Relaxed structures: amorphous SiO2/HfO2 with an oxide layer of 75% Ag and 25% Ge

Each slab has the added oxide between SiO2 below and HfO2 above. Learned potentials melted, quenched and relaxed it. DFT then relaxed only its middle, for up to 12 steps.

A slab (Ag6Ge2Hf24O103Si24), relaxed in r2SCAN:
159
Lattice="10.5 0 0 0 10.5 0 0 0 29" pbc="T T F"
O 7.376 3.233 5.226
O 6.539 0.26 5.634
Si 7.037 1.801 6.011
O 9.09 5.178 6.126
O 6.461 5.6 6.18
Si 7.638 4.477 6.267
O 8.537 1.467 6.539
O 4.227 7.091 6.639
O 10.352 9.984 6.595
O 6.605 8.215 6.698
O 0.634 2.072 6.819
O 5.668 2.308 6.751
O 10.481 7.232 6.854
Si 6.073 9.755 6.85
Si 5.798 6.813 7.009
O 4.453 9.65 6.987
Si 9.944 0.983 7.125
O 2.06 8.692 7.121
O 3.15 3.108 7.216
O 0.946 4.693 7.228
Si 10.15 5.696 7.251
Si 0.469 8.68 7.371
Si 3.575 8.362 7.457
Si 1.544 3.213 7.557
O 7.687 3.846 7.765
Si 4.573 2.698 7.877
O 6.627 10.364 8.266
O 5.784 6.479 8.616
O 9.738 0.863 8.726
O 9.519 5.755 8.744
O 4.537 1.378 8.832
O 5.279 3.87 8.791
O 3.736 7.984 9.046
O 0.088 8.867 8.953
O 1.504 2.949 9.144
Si 6.876 3.673 9.149
Si 5.978 0.838 9.398
O 6.984 2.126 9.635
Si 10.331 10.254 9.743
Si 4.797 7.003 9.822
O 7.527 4.747 10.187
Si 8.891 5.674 10.235
O 1.17 0.464 10.309
Si 1.531 2.04 10.459
O 4.026 5.902 10.709
O 8.741 7.209 10.719
O 5.783 0.175 10.844
O 5.738 7.798 10.846
O 3.018 2.106 11.015
O 9.364 9.844 10.953
O 9.76 4.971 11.401
O 0.404 2.701 11.463
O 1.863 4.911 11.669
Si 8.979 8.458 11.72
Si 3.389 5.33 12.104
Si 0.498 4.23 12.154
Si 6.153 8.024 12.385
O 7.58 8.774 12.414
Si 5.612 0.258 12.455
Si 3.477 2.438 12.53
O 4.156 3.915 12.474
O 10.057 8.23 12.902
O 4.414 1.206 12.965
O 5.232 9.246 12.968
O 6.909 1.007 13.121
Ag 10.373 1.197 13.126
O 6.304 6.591 13.121
Ag 8.323 3.539 13.232
O 2.15 2.413 13.419
O 3.332 6.32 13.359
O 0.265 4.189 13.747
Si 9.932 8.64 14.489
Si 6.366 5.932 14.637
O 10.269 10.201 14.77
Ge 7.004 1.221 14.884
O 7.673 5.012 14.904
O 8.679 1.782 14.996
O 5.061 5.039 14.953
O 8.546 8.165 15.119
Hf 1.891 3.408 15.166
O 0.598 7.784 15.248
Hf 3.709 6.432 15.421
O 6.383 10.244 15.525
Ag 3.877 0.169 15.597
O 3.578 2.514 15.578
Ag 10.038 5.68 15.579
O 6.049 7.207 15.619
O 6.281 2.549 15.734
O 3.213 8.454 15.693
O 2.088 5.3 15.933
O 0.817 2.35 16.3
Hf 9.904 0.989 16.456
Ge 1.652 8.474 16.472
Hf 7.174 8.681 16.513
Hf 7.707 3.81 16.751
Hf 4.626 2.836 17.234
O 1.172 9.931 17.327
O 8.547 10.245 17.267
O 4.051 6.13 17.421
O 8.892 2.429 17.54
O 8.771 5.372 17.455
O 6.139 4.028 17.84
O 4.878 1.027 17.868
O 1.616 7.388 17.859
O 5.714 8.54 18.027
O 2.885 3.573 18.07
O 8.214 8.008 18.15
Hf 2.091 5.393 18.397
Hf 4.995 6.809 19.019
Hf 8.905 6.443 19.111
Ag 1.654 2.083 19.174
Hf 8.821 9.681 19.237
Hf 4.995 10.041 19.197
O 3.631 8.356 19.371
Hf 1.643 9.114 19.351
Ag 9.495 3.14 19.517
O 0.226 5.447 19.48
O 0.012 0.263 19.645
O 10.241 8.172 19.576
O 3.119 0.24 19.741
O 6.923 6.159 19.696
O 6.964 10.496 19.733
O 3.411 5.745 19.786
O 1.677 4.221 21.376
O 5.171 4.222 21.375
O 8.674 4.226 21.37
O 1.672 9.472 21.373
O 5.18 9.473 21.371
O 8.67 9.474 21.373
O 1.673 1.497 21.573
O 5.176 1.497 21.567
O 8.674 1.502 21.558
O 1.677 6.747 21.569
O 5.174 6.749 21.565
O 8.674 6.75 21.566
Hf 3.423 0.385 21.856
Hf 6.926 0.382 21.856
Hf 10.421 0.385 21.857
Hf 3.425 5.632 21.861
Hf 6.923 5.634 21.856
Hf 10.424 5.636 21.856
Hf 1.674 2.97 22.96
Hf 5.176 2.967 22.958
Hf 8.674 2.968 22.952
Hf 1.674 8.219 22.956
Hf 5.175 8.218 22.956
Hf 8.673 8.219 22.957
O 3.423 4.26 23.335
O 6.922 4.259 23.326
O 10.422 4.262 23.328
O 3.424 9.511 23.325
O 6.923 9.511 23.332
O 10.419 9.512 23.329
O 3.426 1.819 23.384
O 6.928 1.817 23.381
O 10.419 1.821 23.384
O 3.426 7.071 23.384
O 6.923 7.068 23.383
O 10.424 7.07 23.382

A slab (Ag6Ge2Hf24O103Si24), relaxed in r2SCAN:
159
Lattice="10.5 0 0 0 10.5 0 0 0 28" pbc="T T F"
O 6.931 1.698 5.036
O 6.355 4.455 5.266
O 7.755 9.486 5.26
O 8.863 3.273 5.385
O 6.727 7.056 5.535
O 9.401 7.14 5.623
Si 7.271 3.165 5.68
Si 6.895 0.259 5.838
O 5.298 10.439 5.84
O 0.881 2.665 5.873
Si 8.002 7.991 5.922
O 4.234 6.1 5.95
Si 5.842 5.8 6.081
O 1.516 6.285 6.089
O 3.029 1.208 6.458
Si 10.006 3.238 6.522
O 3.01 3.944 6.48
Si 10.464 6.344 6.629
Si 2.876 5.554 6.674
Si 2.219 2.569 6.792
Si 4.367 0.51 7.043
O 10.113 4.796 6.968
O 7.133 3.147 7.293
O 7.339 0.576 7.396
O 8.03 8.326 7.506
O 6.109 5.636 7.668
O 9.803 2.257 7.841
O 5.075 1.674 7.946
O 4.183 9.731 8.005
O 10.271 7.116 8.053
Si 6.678 1.872 8.163
O 2.779 5.827 8.274
O 1.797 2.549 8.372
Si 8.895 7.682 8.711
Si 0.344 2.425 9.076
Si 6.674 5.641 9.184
O 8.111 6.376 9.282
O 3.034 8.103 9.621
Si 4.046 9.344 9.551
O 7.192 1.833 9.713
Si 2.545 6.566 9.724
O 9.171 8.828 9.781
O 0.024 3.8 9.877
O 6.659 4.196 9.908
O 5.575 8.991 9.984
O 0.267 1.191 10.108
O 5.698 6.451 10.158
O 1.047 6.608 10.376
O 3.591 0 10.62
Si 6.475 2.857 10.793
O 5.02 2.167 10.921
O 3.377 5.837 10.913
Si 8.96 8.983 11.36
Si 10.404 3.974 11.489
Si 4.843 6.155 11.499
Si 5.942 8.808 11.545
Si 4.519 0.823 11.696
Si 10.298 1.135 11.675
O 9.08 0.03 11.782
O 9.666 5.441 11.832
Si 0.348 6.622 11.836
O 7.496 8.424 11.783
O 9.622 2.614 11.994
O 10.032 8.026 12.094
O 5.03 7.635 12.235
O 5.697 10.271 12.193
O 1.238 4.21 12.298
O 7.005 3.038 12.35
O 5.262 4.91 12.425
O 0.95 0.81 12.697
Ag 2.628 2.881 12.821
O 3.956 1.342 13.088
O 1.389 6.655 13.057
Ge 6.481 4.205 13.645
Ag 1.081 9.609 13.824
Ag 8.087 1.242 14.05
O 6.667 5.997 14.182
Ag 7.738 7.814 14.198
Ag 9.894 4.571 14.273
O 3.579 6.53 14.468
Si 1.931 6.579 14.574
O 7.863 3.572 14.716
Ag 3.376 0.463 14.813
O 8.443 9.686 14.791
O 5.21 4.183 15.048
Ge 5.1 6.011 15.078
O 1.483 8.03 15.177
O 1.251 5.29 15.37
O 5.605 7.014 16.465
O 10.215 2.484 16.673
Hf 8.607 9.242 16.654
O 3.071 10.165 16.708
O 10.333 10.308 16.659
O 6.477 2.139 16.807
O 3.011 2.47 16.827
Hf 8.287 3.377 16.782
O 3.299 4.901 16.842
Hf 1.384 3.849 16.935
O 10.01 7.767 16.889
O 6.542 9.665 16.955
O 3.062 7.683 17.09
Hf 1.328 8.888 17.091
Hf 4.88 3.624 17.226
O 9.572 4.875 17.24
Hf 4.675 8.945 17.218
O 6.823 4.688 17.318
Hf 6.594 0.862 18.34
Hf 3.015 1.095 18.34
Hf 10.191 1.13 18.262
Hf 10.074 6.415 18.346
O 1.317 5.178 18.425
Hf 3.087 6.205 18.39
Hf 6.398 6.322 18.366
O 8.451 10.448 18.361
O 1.372 10.41 18.598
O 4.741 10.394 18.612
O 8.337 2.447 18.698
O 4.819 5.093 18.745
O 8.189 7.297 18.707
O 4.796 2.384 18.819
O 1.316 2.484 18.775
O 1.242 7.674 18.815
O 4.892 7.697 18.844
O 3.049 1.248 20.471
O 6.551 1.249 20.471
O 10.047 1.243 20.468
O 3.043 6.497 20.469
O 6.55 6.5 20.466
O 10.052 6.492 20.467
O 3.05 3.774 20.66
O 6.549 3.775 20.657
O 10.049 3.768 20.663
O 3.049 9.024 20.66
O 6.549 9.025 20.658
O 10.05 9.02 20.66
Hf 4.797 7.909 20.95
Hf 8.298 7.907 20.948
Hf 1.299 2.655 20.952
Hf 4.799 2.658 20.952
Hf 8.298 2.655 20.953
Hf 1.298 7.903 20.953
Hf 6.549 5.242 22.048
Hf 3.048 5.241 22.051
Hf 10.049 5.24 22.052
Hf 3.049 10.491 22.053
Hf 6.55 10.492 22.051
Hf 10.049 10.489 22.051
O 1.297 1.28 22.423
O 4.799 1.283 22.423
O 8.299 1.282 22.427
O 1.296 6.531 22.428
O 4.797 6.533 22.419
O 8.298 6.534 22.419
O 1.3 4.09 22.478
O 4.799 4.092 22.477
O 8.296 4.093 22.478
O 1.3 9.34 22.479
O 4.8 9.341 22.479
O 8.298 9.341 22.475

A slab (Ag6Ge2Hf24O103Si24), relaxed in r2SCAN:
159
Lattice="10.5 0 0 0 10.5 0 0 0 29" pbc="T T F"
O 0.493 5.216 5.297
O 2.573 7.153 5.485
O 10.473 7.84 5.74
O 10.097 2.412 5.901
Si 1.056 6.641 5.923
O 5.292 7.533 6.005
O 3.752 9.564 6.037
O 7.954 8.522 6.15
Si 0.107 3.94 6.289
Si 3.743 7.962 6.337
O 7.368 5.939 6.365
O 5.491 1.182 6.503
Si 6.806 7.455 6.62
O 10.063 10.273 6.627
Si 9.496 8.738 6.692
O 2.925 1.389 6.776
Si 4.159 0.345 6.929
O 8.011 1.134 7.037
Si 9.605 1.288 7.009
O 1.523 3.655 6.993
O 6.892 3.44 7.157
O 9.396 4.462 7.227
Si 6.64 1.864 7.434
Si 7.82 4.749 7.39
O 1.114 6.364 7.515
Si 2.595 2.684 7.667
O 3.295 7.754 7.901
O 3.906 3.559 7.986
O 6.683 7.696 8.232
O 9.544 8.254 8.254
O 10.08 1.79 8.503
O 5.128 5.672 8.454
O 4.412 10.347 8.466
Si 2.109 6.927 8.647
O 7.615 5.301 8.909
O 6.284 1.548 9
O 2.072 2.208 9.103
Si 4.027 4.717 9.107
Si 6.416 6.373 9.117
O 2.695 5.579 9.376
Si 5.094 0.659 9.674
Si 0.736 1.518 9.653
O 1.246 10.474 9.733
O 1.555 7.839 9.785
Si 9.167 8.498 9.852
O 8.08 9.702 10.117
O 8.621 7.106 10.449
O 4.056 1.581 10.514
O 4.677 4.104 10.452
Si 1.294 9.153 10.648
O 6.122 6.643 10.678
O 5.625 10.025 10.691
O 10.248 8.922 11.014
O 0.347 2.072 11.127
Si 4.299 2.9 11.45
Si 7.048 9.718 11.371
Si 7.47 6.894 11.584
O 2.367 9.118 11.856
O 7.176 8.364 12.236
O 5.47 2.348 12.405
O 3.259 3.645 12.438
O 7.091 0.363 12.571
O 7.731 5.712 12.567
O 2.14 1.013 12.704
Si 0.719 1.824 12.715
Si 2.806 10.11 13.095
O 4.423 10.383 13.134
Si 5.616 0.96 13.201
O 8.452 3.042 13.211
Ag 4.937 5.608 13.221
O 10.154 0.877 13.448
O 1.101 3.131 13.622
Si 2.647 3.603 13.983
Ag 2.284 7.19 14.138
Hf 8.334 1.343 14.178
Hf 7.978 4.655 14.258
O 2.341 9.402 14.471
O 6.15 1.268 14.666
O 6.071 4.215 14.711
O 2.705 5.081 14.682
O 3.501 2.548 14.894
O 7.555 6.589 15.15
O 9.752 5.002 15.215
O 4.538 6.934 15.168
O 8.519 10.33 15.531
Ag 0.401 9.919 15.649
O 8.033 2.699 15.723
Ge 6.139 7.086 15.905
Hf 5.588 2.821 16.069
Ag 1.871 1.933 16.235
Ag 3.809 9.926 16.273
Ge 10.214 5.632 16.724
Hf 3.466 5.861 16.703
O 6.238 8.664 16.781
O 4.25 4.031 16.993
O 1.457 5.418 17.116
O 5.024 1.149 17.25
O 10.46 1.789 17.27
O 9.876 7.217 17.273
O 5.674 6.135 17.365
Hf 7.944 9.908 17.354
Hf 8.6 2.801 17.58
O 6.7 3.606 17.714
O 3.756 7.687 17.775
O 9.871 9.727 17.866
O 9.795 4.454 18.029
O 7.928 1.11 18.314
O 2.526 0.702 18.642
Hf 5.65 7.854 18.731
O 7.788 8.336 18.832
Hf 0.592 0.815 18.927
Hf 5.161 4.462 18.906
O 3.167 5.051 18.904
Hf 4.449 0.899 19.142
Hf 1.218 4.616 19.121
Hf 9.763 8.034 19.143
Ag 2.591 8.085 19.514
O 5.401 9.699 19.577
O 5.25 2.637 19.726
O 0.711 2.719 19.714
O 0.459 6.336 19.733
O 5.784 6.165 19.794
O 0.586 9.465 19.844
O 4.318 0.926 21.401
O 9.569 0.924 21.397
O 4.318 4.43 21.404
O 9.57 4.425 21.393
O 4.318 7.926 21.404
O 9.567 7.924 21.394
O 1.598 0.923 21.601
O 6.848 0.923 21.588
O 1.599 4.422 21.598
O 6.849 4.423 21.589
O 1.599 7.925 21.599
O 6.845 7.921 21.596
Hf 0.486 2.672 21.883
Hf 5.733 2.672 21.879
Hf 0.486 6.173 21.879
Hf 5.731 6.17 21.887
Hf 0.485 9.672 21.882
Hf 5.733 9.673 21.881
Hf 3.072 0.923 22.989
Hf 8.319 0.921 22.979
Hf 3.071 4.423 22.99
Hf 8.321 4.42 22.978
Hf 3.071 7.923 22.991
Hf 8.322 7.919 22.98
O 1.926 2.673 23.415
O 4.368 2.676 23.355
O 7.175 2.67 23.402
O 9.617 2.675 23.353
O 1.925 6.173 23.41
O 4.368 6.174 23.365
O 7.176 6.169 23.408
O 9.617 6.17 23.351
O 1.927 9.674 23.414
O 4.37 9.675 23.36
O 7.177 9.674 23.403
O 9.618 9.669 23.354

A slab (Ag6Ge2Hf24O103Si24), relaxed in r2SCAN:
159
Lattice="10.5 0 0 0 10.5 0 0 0 29" pbc="T T F"
O 1.396 0.926 5.439
O 4.021 1.155 5.481
O 2.792 8.955 5.486
O 6.609 2.054 5.635
O 0.823 3.657 5.745
Si 2.76 0.124 5.899
O 9.337 1.757 5.887
O 4.261 6.503 5.936
O 4.731 3.863 6.009
Si 0.438 2.083 6.129
Si 5.057 2.26 6.167
O 1.676 6.366 6.334
Si 2.963 7.455 6.317
O 9.622 5.495 6.546
Si 7.914 2.068 6.64
Si 0.707 5.04 6.683
Si 5.08 5.308 6.734
O 6.716 5.609 6.747
O 8.079 3.522 7.344
Si 8.201 5.135 7.316
O 2.84 0.066 7.519
O 0.707 1.94 7.711
O 7.493 1.018 7.83
O 5.08 1.998 7.78
O 3.342 8.028 7.794
O 5.368 9.921 8.093
O 1.086 4.467 8.195
O 4.499 5.243 8.264
Si 3.788 9.513 8.287
Si 6.01 0.874 8.509
O 8.447 5.785 8.773
Si 0.792 3.009 8.914
O 9.732 3.115 9.38
Ag 9.078 0.6 9.55
Si 4.692 5.557 9.871
O 3.639 9.389 9.983
O 6.056 0.988 10.097
O 6.261 5.816 10.127
O 1.705 2.708 10.161
Si 7.825 6.13 10.203
O 3.86 6.864 10.386
O 8.087 7.687 10.444
O 7.512 3.063 10.558
Ag 1.364 9.931 10.636
O 4.214 4.312 10.744
Si 9.04 3.576 10.781
O 9.672 9.766 11.047
O 8.822 5.155 11.079
Si 4.041 8.242 11.218
Si 6.576 1.967 11.3
Si 9.037 8.404 11.571
Si 1.31 2.981 11.77
O 10.317 7.39 11.752
O 10.066 3.002 11.869
O 1.249 4.761 11.885
O 5.514 8.201 11.914
O 7.659 1.171 12.213
O 1.146 1.284 12.18
O 5.362 2.528 12.159
Si 4.21 3.72 12.281
O 2.965 8.546 12.424
O 2.794 2.96 12.507
Ge 0.341 6.004 12.658
O 7.147 6.089 12.791
O 8.005 8.524 12.845
Si 6.612 7.653 13.05
O 7.962 3.485 13.447
O 4.464 4.73 13.482
O 0.766 9.545 13.471
Si 0.689 0.667 13.571
Si 8.181 1.862 13.586
Si 8.027 5.099 13.796
O 9.63 5.471 13.794
O 1.426 6.911 13.803
Si 1.98 8.47 13.766
O 9.697 1.313 14.059
O 5.989 7.711 14.523
O 7.175 1.261 14.687
O 1.532 1.191 14.842
Ag 2.975 4.359 14.94
O 7.537 5.394 15.28
O 2.487 8.794 15.264
Ag 3.894 1.859 15.721
Ag 0.916 6.372 15.913
Hf 0.237 2.024 16.171
O 8.816 2.851 16.234
Hf 6.216 6.595 16.212
Ge 7.23 1.97 16.272
O 1.498 3.54 16.301
O 5.881 3.043 16.418
Hf 2.17 9.393 17.225
O 0.613 0.468 17.351
O 7.204 0.662 17.394
O 4.7 5.857 17.415
O 6.999 7.86 17.395
O 3.486 0.482 17.522
Ag 5.454 9.497 17.473
O 0.143 5.455 17.738
O 7.234 5.404 17.777
Hf 8.91 4.29 17.963
O 0.81 8.153 17.999
O 3.641 3.371 18.066
O 3.44 8.211 18.09
O 10.434 2.828 18.243
Hf 5.609 3.994 18.25
Hf 1.776 3.994 18.34
O 7.604 3.012 18.688
Hf 0.371 1.08 19.349
Hf 3.716 1.426 19.309
Hf 4.067 6.774 19.267
Hf 0.09 6.87 19.305
Hf 7.266 6.929 19.306
Hf 7.087 1.156 19.377
O 5.427 2.48 19.544
O 8.959 7.889 19.52
O 2.084 5.61 19.602
O 1.923 2.498 19.659
O 9.054 5.28 19.743
O 5.597 7.862 19.721
O 5.425 0.077 19.796
O 9.006 0.412 19.778
O 5.531 5.293 19.823
O 1.999 10.45 19.752
O 0.26 1.266 21.445
O 3.77 1.266 21.448
O 7.259 1.267 21.448
O 0.264 6.517 21.445
O 3.768 6.515 21.447
O 7.262 6.517 21.447
O 0.264 3.986 21.634
O 3.766 3.985 21.637
O 7.268 3.986 21.638
O 0.26 9.237 21.649
O 3.763 9.237 21.646
O 7.258 9.236 21.647
Hf 2.016 5.1 21.923
Hf 5.516 5.103 21.923
Hf 9.015 5.101 21.925
Hf 2.011 10.348 21.93
Hf 9.008 10.349 21.932
Hf 5.511 10.353 21.935
Hf 0.262 2.513 23.029
Hf 3.764 2.514 23.03
Hf 7.264 2.515 23.032
Hf 0.261 7.76 23.035
Hf 3.762 7.761 23.035
Hf 7.258 7.761 23.036
O 2.012 1.214 23.402
O 5.512 1.218 23.411
O 9.009 1.215 23.404
O 2.013 3.656 23.448
O 5.514 3.661 23.45
O 2.011 6.461 23.401
O 5.513 6.463 23.405
O 9.012 6.463 23.403
O 9.017 3.659 23.454
O 2.012 8.904 23.457
O 5.509 8.908 23.464
O 9.008 8.905 23.459

A slab (Ag6Ge2Hf24O103Si24), relaxed in r2SCAN:
159
Lattice="10.5 0 0 0 10.5 0 0 0 29" pbc="T T F"
O 7.506 3.908 5.364
O 10.264 2.8 5.641
O 5.923 6.235 5.553
Si 8.931 3.667 6.15
Si 6.281 4.722 6.125
O 4.933 3.802 6.197
O 3.517 6.931 6.183
O 5.306 8.948 6.196
O 1.143 0.468 6.271
O 2.437 2.69 6.278
Si 5.055 7.336 6.419
O 4.754 1.205 6.489
O 9.44 5.187 6.46
Si 0.943 2.064 6.557
O 1.452 8.335 6.677
Si 3.985 2.627 6.826
O 1.377 5.684 7.002
Si 2.263 7.018 7.186
Si 4.836 10.209 7.154
Si 1.723 9.815 7.256
O 8.547 2.899 7.533
O 6.855 5.044 7.614
O 3.308 9.922 7.581
Si 10.419 5.594 7.681
O 5.298 7.05 8.006
O 0.447 2.175 8.126
O 3.798 2.827 8.43
O 10.167 6.987 8.458
O 5.816 10.239 8.46
Si 6.586 6.3 8.599
Si 9.658 3 8.711
O 7.691 7.498 8.664
O 1.031 9.946 8.678
O 2.628 7.058 8.766
O 10.247 4.505 8.863
Si 9.036 7.367 9.523
Si 5.834 0.433 9.968
Si 3.496 2.551 9.967
O 9.423 2.37 10.147
O 6.293 5.772 10.089
O 9.392 8.844 10.059
Si 0.446 9.342 10.075
O 7.203 1.211 10.236
O 4.6 1.411 10.257
O 2.022 1.995 10.323
Si 2.718 7.444 10.349
O 8.825 6.148 10.567
O 1.234 8.045 10.662
O 3.693 8.685 10.701
O 3.635 3.874 10.837
O 0.452 0.039 11.137
Si 8.11 2.258 11.07
O 7.514 3.748 11.088
Si 7.488 5.35 11.096
O 3.254 6.295 11.333
O 5.663 9.975 11.323
Si 1.57 1.103 11.586
Si 4.089 9.688 11.912
O 2.907 0.31 12.031
Si 3.122 4.823 12.049
O 8.48 1.709 12.534
O 1.561 4.837 12.484
Ag 7.404 9.009 12.536
O 7.294 5.915 12.565
O 0.873 1.941 12.793
O 4.018 4.345 13.312
O 8.987 7.783 13.445
O 4.262 9.35 13.467
Ge 9.877 1.458 13.579
O 9.714 5.218 13.632
Si 8.444 6.261 13.685
Si 0.847 5.429 13.838
O 9.889 10.282 13.871
O 6.06 2.679 13.95
O 1.072 7.01 14.098
Ag 6.439 0.515 14.215
O 3.633 1.817 14.443
Si 4.576 3.172 14.352
Hf 0.053 8.625 14.706
O 7.571 6.118 15.017
O 9.505 2.31 15.065
O 1.473 4.591 15.071
Ag 6.382 7.909 15.145
Hf 3.571 10.475 15.137
Ag 7.372 3.713 15.552
O 1.778 9.64 15.584
O 4.574 3.844 15.836
O 5.196 9.578 15.834
O 9.482 8.42 16.255
Ag 8.91 5.758 16.681
Ge 9.816 2.02 16.791
Hf 1.865 4.61 16.993
O 10.25 0.366 17.163
O 3.572 0.585 17.24
O 0.698 2.946 17.27
O 0.399 5.823 17.415
O 3.52 5.846 17.404
O 7.073 0.201 17.538
O 6.75 5.387 17.545
O 6.999 8.229 17.531
O 8.422 2.587 17.687
Hf 5.036 4.418 17.704
Hf 1.686 9.93 17.758
Hf 8.754 9.396 17.91
Hf 5.352 9.462 17.905
O 3.269 8.64 18.052
O 3.092 3.415 18.279
O 0.484 8.604 18.499
O 5.556 2.727 18.671
Hf 7.215 1.541 18.987
Hf 3.686 1.687 19.011
Hf 7.037 6.756 19.027
Hf 10.414 6.757 19.141
Hf 3.584 6.933 19.113
O 5.351 8.005 19.321
O 8.709 7.97 19.287
O 2.01 0.525 19.419
Ag 0.317 2.836 19.439
O 5.309 0.338 19.491
O 5.144 5.528 19.542
O 8.696 0.281 19.559
O 8.805 5.524 19.58
O 1.811 5.931 19.593
O 0.053 1.576 21.22
O 3.552 1.577 21.219
O 7.053 1.581 21.219
O 0.055 6.825 21.206
O 3.551 6.825 21.203
O 7.048 6.829 21.203
O 0.056 4.295 21.402
O 3.552 4.295 21.404
O 7.053 4.3 21.406
O 0.051 9.55 21.41
O 3.551 9.55 21.41
O 7.053 9.553 21.414
Hf 1.802 0.164 21.702
Hf 5.302 0.164 21.701
Hf 8.803 0.165 21.704
Hf 1.804 5.412 21.685
Hf 5.302 5.411 21.685
Hf 8.805 5.411 21.683
Hf 0.054 2.829 22.801
Hf 3.552 2.827 22.802
Hf 7.054 2.829 22.801
Hf 0.052 8.073 22.794
Hf 3.551 8.071 22.792
Hf 7.051 8.072 22.792
O 1.805 1.53 23.178
O 5.303 1.53 23.177
O 8.803 1.532 23.178
O 1.802 3.974 23.22
O 5.301 3.972 23.218
O 8.806 3.974 23.216
O 1.805 6.775 23.162
O 5.3 6.774 23.16
O 8.8 6.777 23.156
O 1.8 9.217 23.224
O 5.3 9.216 23.222
O 8.803 9.217 23.225

A slab (Ag6Ge2Hf24O103Si24), relaxed in r2SCAN:
159
Lattice="10.5 0 0 0 10.5 0 0 0 28" pbc="T T F"
O 0.204 5.249 5.023
O 2.096 7.242 5.156
O 9.776 2.42 5.278
O 7.091 1.838 5.423
O 10 7.893 5.378
O 7.37 8.236 5.361
O 4.869 7.239 5.492
O 8.949 10.359 5.487
Si 0.604 6.722 5.643
Si 8.625 1.405 5.909
Si 10.411 3.842 5.86
O 4.255 3.054 6.028
Si 3.409 7.758 6.001
Si 8.78 8.806 5.96
O 3.461 9.398 6.025
Si 6.324 7.329 6.214
Si 5.748 2.313 6.311
O 1.421 3.504 6.443
O 7.015 5.874 6.403
O 5.224 0.851 6.832
O 9.135 4.276 6.772
Si 2.862 2.906 6.949
O 2.651 1.291 7.019
Si 3.783 0.12 7.056
O 6.499 3.457 7.183
Si 7.624 4.631 7.227
O 0.657 6.54 7.261
O 3.221 7.095 7.479
O 8.755 1.414 7.553
O 8.639 8.682 7.608
O 6.136 8.044 7.677
Si 1.826 6.92 8.302
O 3.176 3.6 8.408
O 3.758 9.966 8.517
Si 7.291 8.768 8.567
O 7.843 4.937 8.79
O 7.026 10.352 8.815
Si 8.062 1.062 9.018
O 1.556 8.385 8.996
O 2.13 5.842 9.432
O 7.187 2.346 9.53
Si 2.551 9.627 9.62
Si 2.666 4.352 9.733
O 7.729 8.038 9.899
O 1.645 0.352 10.007
Si 7.702 3.839 9.972
Ag 9.959 8.471 10.039
O 8.931 0.549 10.326
O 1.349 3.591 10.278
O 9.191 3.514 10.491
O 3.882 4.384 10.794
O 6.555 4.506 10.888
O 3.248 8.935 10.945
Ag 6.241 7.106 11.033
Si 0.062 4.014 11.179
Ag 5.362 1.068 11.414
O 10.394 5.588 11.446
Ag 2.26 1.524 11.767
Si 5.194 4.387 11.772
Si 8.61 0.308 11.929
O 7.253 9.922 12.239
O 0.352 3.139 12.536
O 8.356 1.75 12.584
O 5.346 3.06 12.639
O 5.122 5.806 12.613
Si 3.221 9.208 12.564
O 9.853 9.98 12.563
O 8.175 7.588 12.797
O 4.346 10.277 12.934
O 8.248 4.498 13.127
Hf 9.397 6.114 13.11
O 3.401 7.726 13.237
O 1.8 9.766 13.163
Si 7.287 8.778 13.458
Ag 3.646 2.767 13.742
O 0.354 7.672 13.712
Si 0.336 9.325 13.701
Si 4.704 6.929 13.753
O 5.889 8.025 13.835
Ge 8.259 2.93 13.853
Si 0.68 3.49 14.117
O 0.702 5.13 14.081
O 1.902 2.697 14.714
Ag 5.007 0.508 14.822
O 7.867 9.484 14.765
O 9.795 3.013 14.901
O 7.369 2.493 15.223
O 4.361 6.243 15.162
O 9.184 6.197 15.188
O 10.457 9.694 15.222
Hf 0.683 6.613 15.513
O 1.637 5.017 16.544
Hf 8.868 9.518 16.542
O 2.198 7.607 16.559
O 5.362 1.487 16.668
O 7.166 4.504 16.814
O 2.706 1.161 16.945
Hf 8.585 2.807 16.89
Hf 3.482 5.965 16.919
O 7.498 7.939 16.866
O 8.122 0.79 17.045
O 4.19 4.045 17.146
Hf 8.397 6.103 17.05
O 10.162 7.296 17.243
Ge 3.942 2.274 17.45
O 10.487 2.337 17.727
O 9.62 4.618 17.692
O 0.021 9.782 17.886
O 5.021 6.321 18.163
O 5.183 9.662 18.152
Hf 6.383 0.78 18.316
Hf 1.274 0.856 18.273
Hf 0.968 4.217 18.288
Hf 1.238 8.107 18.325
Hf 5.981 4.337 18.417
Hf 6.217 8.069 18.433
O 7.538 2.742 18.715
O 2.31 2.744 18.837
O 2.146 6.126 18.788
O 5.018 2.465 18.889
O 7.48 6.138 18.885
O 2.362 9.64 18.877
O 7.637 9.586 18.875
O 1.133 0.901 20.471
O 6.381 0.9 20.472
O 1.132 4.4 20.468
O 6.381 4.401 20.473
O 1.131 7.906 20.47
O 6.382 7.899 20.47
O 3.661 0.905 20.665
O 8.911 0.898 20.67
O 3.66 4.403 20.667
O 8.909 4.397 20.667
O 3.659 7.906 20.662
O 8.91 7.901 20.669
Hf 7.795 2.647 20.957
Hf 2.546 2.654 20.953
Hf 7.796 6.149 20.955
Hf 2.546 6.155 20.951
Hf 2.543 9.655 20.951
Hf 7.795 9.65 20.956
Hf 5.129 0.901 22.057
Hf 10.383 0.899 22.059
Hf 5.132 4.402 22.058
Hf 10.383 4.399 22.054
Hf 5.13 7.903 22.054
Hf 10.382 7.902 22.056
O 1.177 2.653 22.427
O 6.426 2.65 22.43
O 1.178 6.154 22.424
O 6.428 6.154 22.43
O 1.174 9.655 22.426
O 6.42 9.65 22.424
O 3.984 2.654 22.482
O 9.236 2.65 22.484
O 9.238 6.149 22.479
O 3.986 6.155 22.477
O 3.979 9.654 22.481
O 9.231 9.651 22.489
